Relaxed structures: Sr5Nb4O15

In Sr5Nb4O15, a fraction x of the Nb atoms was replaced by V. Every composition used one cell of 24 atoms with 4 of these sites, and the atoms and the lattice relaxed.

Sr5Nb3VO15 (P3m1), unstable to distortion according to a learned potential, relaxed in PBEsol (VASP):
{"group": "P3m1", "cell": {"a": 5.584, "c": 11.348}, "sites": [["Nb", "1a", 0, 0, 0.6768], ["Nb", "1b", "1/3", "2/3", 0.8956], ["Nb", "1c", "2/3", "1/3", 0.1126], ["O", "3d", 0.0001, 0.5, 0.002], ["O", "3d", 0.161, 0.322, 0.3891], ["O", "3d", 0.165, 0.3299, 0.804], ["O", "3d", 0.3264, 0.1632, 0.199], ["O", "3d", 0.3418, 0.1709, 0.6036], ["Sr", "1a", 0, 0, 0.0044], ["Sr", "1b", "1/3", "2/3", 0.216], ["Sr", "1b", "1/3", "2/3", 0.5665], ["Sr", "1c", "2/3", "1/3", 0.429], ["Sr", "1c", "2/3", "1/3", 0.7813], ["V", "1a", 0, 0, 0.3247]]}

Sr5Nb3VO15 (P3m1), unstable to distortion according to a learned potential, relaxed in r2SCAN (VASP):
{"group": "P3m1", "cell": {"a": 5.614, "c": 11.414}, "sites": [["Nb", "1a", 0, 0, 0.6771], ["Nb", "1b", "1/3", "2/3", 0.8956], ["Nb", "1c", "2/3", "1/3", 0.1124], ["O", "3d", 0.0002, 0.5001, 0.0019], ["O", "3d", 0.1601, 0.3202, 0.3883], ["O", "3d", 0.1657, 0.3313, 0.8044], ["O", "3d", 0.3279, 0.164, 0.1984], ["O", "3d", 0.3399, 0.17, 0.6045], ["Sr", "1a", 0, 0, 0.0043], ["Sr", "1b", "1/3", "2/3", 0.2151], ["Sr", "1b", "1/3", "2/3", 0.567], ["Sr", "1c", "2/3", "1/3", 0.4292], ["Sr", "1c", "2/3", "1/3", 0.7827], ["V", "1a", 0, 0, 0.3242]]}

Sr5Nb2V2O15 (P3m1), relaxed in PBEsol (VASP):
{"group": "P3m1", "cell": {"a": 5.519, "c": 11.236}, "sites": [["Nb", "1a", 0, 0, 0.6807], ["Nb", "1c", "2/3", "1/3", 0.106], ["O", "3d", 0.0082, 0.5041, 0.9976], ["O", "3d", 0.1622, 0.3245, 0.3897], ["O", "3d", 0.1715, 0.3429, 0.8085], ["O", "3d", 0.3267, 0.1633, 0.197], ["O", "3d", 0.3427, 0.1714, 0.6066], ["Sr", "1a", 0, 0, 0.004], ["Sr", "1b", "1/3", "2/3", 0.2107], ["Sr", "1b", "1/3", "2/3", 0.568], ["Sr", "1c", "2/3", "1/3", 0.4253], ["Sr", "1c", "2/3", "1/3", 0.7912], ["V", "1a", 0, 0, 0.3237], ["V", "1b", "1/3", "2/3", 0.8924]]}

Sr5Nb2V2O15 (P3m1), relaxed in r2SCAN (VASP):
{"group": "P3m1", "cell": {"a": 5.549, "c": 11.304}, "sites": [["Nb", "1a", 0, 0, 0.6808], ["Nb", "1c", "2/3", "1/3", 0.1061], ["O", "3d", 0.0083, 0.5042, 0.9976], ["O", "3d", 0.1613, 0.3226, 0.3888], ["O", "3d", 0.1722, 0.3445, 0.8091], ["O", "3d", 0.3281, 0.164, 0.1965], ["O", "3d", 0.3409, 0.1704, 0.6074], ["Sr", "1a", 0, 0, 0.0036], ["Sr", "1b", "1/3", "2/3", 0.2096], ["Sr", "1b", "1/3", "2/3", 0.5683], ["Sr", "1c", "2/3", "1/3", 0.4253], ["Sr", "1c", "2/3", "1/3", 0.7922], ["V", "1a", 0, 0, 0.3232], ["V", "1b", "1/3", "2/3", 0.8926]]}

Sr5NbV3O15 (P3m1), relaxed in PBEsol (VASP):
{"group": "P3m1", "cell": {"a": 5.464, "c": 11.147}, "sites": [["Nb", "1b", "1/3", "2/3", 0.8959], ["O", "3d", 0.163, 0.3259, 0.3894], ["O", "3d", 0.1633, 0.3266, 0.8007], ["O", "3d", 0.3268, 0.1634, 0.6067], ["O", "3d", 0.3394, 0.1697, 0.1957], ["O", "3d", 0.5039, 0.0077, 0.004], ["Sr", "1a", 0, 0, 0.9995], ["Sr", "1b", "1/3", "2/3", 0.2058], ["Sr", "1b", "1/3", "2/3", 0.5808], ["Sr", "1c", "2/3", "1/3", 0.4248], ["Sr", "1c", "2/3", "1/3", 0.7902], ["V", "1a", 0, 0, 0.3238], ["V", "1a", 0, 0, 0.6743], ["V", "1c", "2/3", "1/3", 0.115]]}

Sr5NbV3O15 (P3m1), relaxed in r2SCAN (VASP):
{"group": "P3m1", "cell": {"a": 5.495, "c": 11.217}, "sites": [["Nb", "1b", "1/3", "2/3", 0.8958], ["O", "3d", 0.1621, 0.3242, 0.3885], ["O", "3d", 0.1639, 0.3278, 0.8013], ["O", "3d", 0.3249, 0.1624, 0.6076], ["O", "3d", 0.3411, 0.1705, 0.195], ["O", "3d", 0.5038, 0.0076, 0.0039], ["Sr", "1a", 0, 0, 0.9999], ["Sr", "1b", "1/3", "2/3", 0.2053], ["Sr", "1b", "1/3", "2/3", 0.5809], ["Sr", "1c", "2/3", "1/3", 0.4251], ["Sr", "1c", "2/3", "1/3", 0.7912], ["V", "1a", 0, 0, 0.3234], ["V", "1a", 0, 0, 0.675], ["V", "1c", "2/3", "1/3", 0.1144]]}

Sr5V4O15 (P-3m1), relaxed in PBEsol (VASP):
{"group": "P-3m1", "cell": {"a": 5.403, "c": 11.052}, "sites": [["O", "3e", 0, 0.5, 0], ["O", "6i", 0.164, 0.3281, 0.3902], ["O", "6i", 0.1694, 0.3389, 0.806], ["Sr", "1a", 0, 0, 0], ["Sr", "2d", "1/3", "2/3", 0.2002], ["Sr", "2d", "1/3", "2/3", 0.5802], ["V", "2c", 0, 0, 0.3225], ["V", "2d", "1/3", "2/3", 0.8918]]}

Sr5V4O15 (P-3m1), relaxed in r2SCAN (VASP):
{"group": "P-3m1", "cell": {"a": 5.434, "c": 11.119}, "sites": [["O", "3e", 0, 0.5, 0], ["O", "6i", 0.1631, 0.3263, 0.3892], ["O", "6i", 0.1703, 0.3405, 0.8066], ["Sr", "1a", 0, 0, 0], ["Sr", "2d", "1/3", "2/3", 0.1995], ["Sr", "2d", "1/3", "2/3", 0.5804], ["V", "2c", 0, 0, 0.3221], ["V", "2d", "1/3", "2/3", 0.8919]]}
